Relaxed structures: P63/mmc LiO(10-12) on F-43m HfPdSn(110)

2 cells of LiO(10-12) on 2 of HfPdSn(110), with [1-210] along [001]; the film is strained by +1.6% and −3.9% in the plane and +1.2% along its normal. The learned potential PET-MAD placed the film on the substrate, for up to three pairs of terminations. DFT then relaxed up to 6 Å on each side of the interface, with the rest of the substrate held and the rest of the film rigid, and the same atoms of each slab alone.

The interface (20 Hf, 64 Li, 64 O, 20 Pd and 20 Sn atoms), relaxed in r2SCAN+rVV10:
188
Lattice="0 6.301 0 -8.911 0 0 0 0 53.76" pbc="T T F"
Sn -6.681 6.199 7.143
Sn -2.226 6.199 7.143
Pd -8.91 1.553 7.422
Pd -4.455 1.553 7.422
Hf -6.679 3.116 7.454
Hf -2.224 3.116 7.454
Hf -8.909 0.003 9.523
Hf -4.453 0.003 9.523
Sn -4.455 3.163 9.574
Sn 0 3.163 9.574
Pd -6.684 4.73 9.598
Pd -2.228 4.73 9.598
Sn -6.683 0 11.801
Sn -2.228 0 11.801
Pd -4.455 1.575 11.801
Pd 0 1.575 11.801
Hf -6.683 3.151 11.801
Hf -2.228 3.151 11.801
Hf -4.455 0 14.028
Hf 0 0 14.028
Sn -4.455 3.151 14.028
Sn 0 3.151 14.028
Pd -6.683 4.726 14.028
Pd -2.228 4.726 14.028
Sn -6.683 0 16.256
Sn -2.228 0 16.256
Pd -4.455 1.575 16.256
Pd 0 1.575 16.256
Hf -6.683 3.151 16.256
Hf -2.228 3.151 16.256
Hf -4.455 0 18.484
Hf 0 0 18.484
Sn -4.455 3.151 18.484
Sn 0 3.151 18.484
Pd -6.683 4.726 18.484
Pd -2.228 4.726 18.484
Sn -6.683 0 20.712
Sn -2.228 0 20.712
Pd -4.455 1.575 20.712
Pd 0 1.575 20.712
Hf -6.683 3.151 20.712
Hf -2.228 3.151 20.712
Sn -8.91 3.129 22.929
Sn -4.457 3.144 22.925
Pd -6.689 4.717 22.946
Hf -4.467 6.276 22.944
Pd -2.228 4.714 22.951
Hf -8.908 6.269 22.978
Sn -2.282 0.082 25.128
Sn -6.648 0.07 25.154
Pd -8.898 1.561 25.151
Pd -4.461 1.63 25.154
Hf -2.193 3.13 25.171
Hf -6.709 3.156 25.165
Sn -4.472 3.49 27.117
Sn -8.866 3.381 27.22
Pd -2.21 4.78 27.291
Pd -6.69 4.863 27.376
O -1.934 0.457 28.185
Hf -4.391 0.224 28.292
Hf -8.896 0.142 28.499
O -4.339 2.177 28.751
Li -2.304 2.285 28.848
O -6.354 0.142 28.919
O -8.666 2.089 28.888
O -3.796 5.74 29.935
Li -6.807 1.86 30.031
Li -8.357 3.821 30.097
O -0.141 5.662 30.241
Li -4.041 3.802 30.441
Li -1.872 4.687 30.537
O -2.374 2.847 30.59
Li -0.711 1.864 30.746
Li -5.551 5.808 30.682
Li -3.6 1.317 30.825
O -7.853 2.677 31.393
O -5.392 1.106 31.837
O -5.368 4.277 31.857
Li -0.291 5.944 32.199
Li -2.675 2.89 32.51
O -1.321 1.222 32.614
Li -0.314 2.873 32.575
Li -7.166 3.992 32.623
O -4.115 1.137 32.679
Li -7.217 1.456 32.721
O -4.121 4.366 32.73
O -1.393 4.462 32.695
Li -2.785 5.93 32.878
Li -5.169 2.731 32.983
Li -5.262 5.882 33.091
O -0.117 1.168 33.55
O -0.101 4.482 33.509
O -6.783 2.777 34.138
O -6.809 5.938 34.154
Li -1.71 1.217 34.569
Li -1.71 4.367 34.569
O -2.809 2.824 34.837
O -2.809 5.974 34.837
Li -4.185 1.218 34.936
Li -8.641 2.795 34.936
Li -4.185 4.369 34.936
Li -8.641 5.945 34.936
O -5.564 2.762 35.039
O -5.564 5.912 35.039
Li -6.662 1.215 35.309
Li -6.662 4.366 35.309
O -1.596 2.754 35.76
O -1.596 5.905 35.76
O -8.271 1.254 36.332
O -8.271 4.405 36.332
Li -3.203 2.792 36.785
Li -3.203 5.943 36.785
O -4.302 1.248 37.053
O -4.302 4.399 37.053
Li -1.223 1.219 37.152
Li -5.679 2.793 37.152
Li -1.223 4.37 37.152
Li -5.679 5.944 37.152
O -7.058 1.187 37.255
O -7.058 4.337 37.255
Li -8.156 2.791 37.525
Li -8.156 5.941 37.525
O -3.089 1.179 37.976
O -3.089 4.33 37.976
O -0.854 2.83 38.548
O -0.854 5.98 38.548
Li -4.697 1.217 39.001
Li -4.697 4.367 39.001
O -5.796 2.824 39.269
O -5.796 5.974 39.269
Li -7.172 1.218 39.368
Li -2.717 2.795 39.368
Li -7.172 4.369 39.368
Li -2.717 5.945 39.368
O -8.552 2.762 39.471
O -8.552 5.912 39.471
Li -0.738 1.215 39.741
Li -0.738 4.366 39.741
O -4.583 2.754 40.192
O -4.583 5.905 40.192
O -2.348 1.254 40.764
O -2.348 4.405 40.764
Li -6.19 2.792 41.217
Li -6.19 5.943 41.217
O -7.289 1.248 41.485
O -7.289 4.399 41.485
Li -4.21 1.219 41.585
Li -8.666 2.793 41.584
Li -4.21 4.37 41.585
Li -8.666 5.944 41.584
O -1.134 1.187 41.687
O -1.134 4.337 41.687
Li -2.232 2.791 41.957
Li -2.232 5.941 41.957
O -6.05 1.217 42.375
O -6.05 4.367 42.375
O -3.862 2.796 43.017
O -3.862 5.947 43.017
Li -7.72 1.223 43.327
Li -7.72 4.373 43.327
O -8.755 2.801 43.678
Li -5.71 2.791 43.707
Li -5.71 5.941 43.707
O -8.755 5.951 43.678
Li -1.228 1.219 43.859
O -2.619 2.792 43.891
Li -1.228 4.37 43.859
O -2.619 5.943 43.891
Li -3.707 1.219 44.219
Li -3.707 4.369 44.219
O -7.492 2.797 44.51
O -7.492 5.948 44.51
O -5.341 1.22 45.367
O -5.341 4.371 45.367
Li -7.313 1.222 45.653
Li -7.313 4.372 45.653
Li -0.196 2.796 45.789
Li -0.196 5.946 45.789
O -1.288 1.222 45.87
O -1.288 4.372 45.87
Li -2.504 2.795 45.977
Li -2.504 5.946 45.977
O -4.035 1.222 46.163
O -4.035 4.372 46.163
Li -4.99 2.795 46.408
Li -4.99 5.946 46.408
O -8.895 1.221 46.64
O -8.895 4.371 46.64

The strained slab of P63/mmc LiO(10-12) alone (64 Li and 64 O atoms), relaxed in r2SCAN+rVV10:
128
Lattice="0 6.301 0 -8.911 0 0 0 0 30.24" pbc="T T F"
O -4.008 2.745 6.715
O -4.008 5.895 6.715
Li -7.926 1.166 6.959
Li -7.926 4.317 6.959
O -8.876 2.742 7.204
O -8.876 5.892 7.204
Li -1.508 1.17 7.363
Li -1.508 4.32 7.363
O -2.701 2.745 7.492
O -2.7 5.895 7.492
Li -3.799 1.169 7.578
Li -3.799 4.32 7.578
Li -5.599 2.744 7.698
Li -5.599 5.895 7.698
O -7.559 2.741 7.999
O -7.559 5.892 7.999
O -5.415 1.169 8.857
O -5.415 4.319 8.857
Li -0.3 2.745 9.141
Li -0.3 5.896 9.141
O -1.375 1.172 9.485
Li -2.771 2.747 9.487
O -1.375 4.323 9.485
Li -2.771 5.898 9.487
Li -7.205 1.175 9.641
Li -7.205 4.326 9.641
O -4.151 1.166 9.694
O -4.151 4.317 9.694
Li -5.192 2.743 10.042
Li -5.192 5.893 10.042
O -0.13 1.167 10.361
O -0.13 4.317 10.361
O -6.852 2.748 11.009
O -6.852 5.899 11.009
Li -1.758 1.173 11.427
Li -1.758 4.324 11.427
O -2.857 2.78 11.695
O -2.857 5.93 11.695
Li -4.233 1.174 11.793
Li -8.689 2.751 11.794
Li -4.233 4.325 11.793
Li -8.689 5.901 11.794
O -5.613 2.718 11.897
O -5.613 5.869 11.897
Li -6.711 1.172 12.167
Li -6.711 4.322 12.167
O -1.644 2.711 12.618
O -1.644 5.861 12.618
O -8.32 1.211 13.19
O -8.32 4.361 13.19
Li -3.251 2.748 13.643
Li -3.251 5.899 13.643
O -4.351 1.205 13.911
O -4.351 4.355 13.911
Li -1.271 1.176 14.01
Li -5.727 2.75 14.01
Li -1.271 4.326 14.01
Li -5.727 5.9 14.01
O -7.106 1.143 14.113
O -7.106 4.293 14.113
Li -8.204 2.747 14.383
Li -8.204 5.898 14.383
O -3.138 1.135 14.834
O -3.138 4.286 14.834
O -0.902 2.786 15.406
O -0.902 5.936 15.406
Li -4.745 1.173 15.859
Li -4.745 4.324 15.859
O -5.844 2.78 16.127
O -5.844 5.93 16.127
Li -7.22 1.174 16.226
Li -2.765 2.751 16.226
Li -7.22 4.325 16.226
Li -2.765 5.901 16.226
O -8.6 2.718 16.329
O -8.6 5.869 16.329
Li -0.787 1.172 16.599
Li -0.787 4.322 16.599
O -4.631 2.711 17.05
O -4.631 5.861 17.05
O -2.396 1.211 17.622
O -2.396 4.361 17.622
Li -6.239 2.748 18.075
Li -6.239 5.899 18.075
O -7.338 1.205 18.343
O -7.338 4.355 18.343
Li -4.259 1.176 18.443
Li -8.714 2.75 18.442
Li -4.259 4.326 18.443
Li -8.714 5.9 18.442
O -1.182 1.143 18.545
O -1.182 4.293 18.545
Li -2.28 2.747 18.815
Li -2.28 5.898 18.815
O -6.099 1.173 19.233
O -6.099 4.324 19.233
O -3.911 2.753 19.875
O -3.911 5.903 19.875
Li -7.768 1.179 20.185
Li -7.768 4.33 20.185
O -8.804 2.757 20.536
O -8.804 5.907 20.536
Li -5.759 2.747 20.565
Li -5.759 5.897 20.565
Li -1.276 1.176 20.717
O -2.667 2.749 20.749
Li -1.276 4.326 20.717
O -2.667 5.899 20.749
Li -3.755 1.175 21.077
Li -3.755 4.326 21.077
O -7.54 2.754 21.368
O -7.54 5.904 21.368
O -5.389 1.177 22.225
O -5.389 4.327 22.225
Li -7.361 1.178 22.511
Li -7.361 4.329 22.511
Li -0.245 2.752 22.647
Li -0.245 5.903 22.647
O -1.337 1.178 22.727
O -1.337 4.329 22.727
Li -2.553 2.751 22.835
Li -2.553 5.902 22.835
O -4.083 1.178 23.021
O -4.083 4.328 23.021
Li -5.038 2.752 23.266
Li -5.038 5.902 23.266
O -0.032 1.177 23.498
O -0.032 4.328 23.498
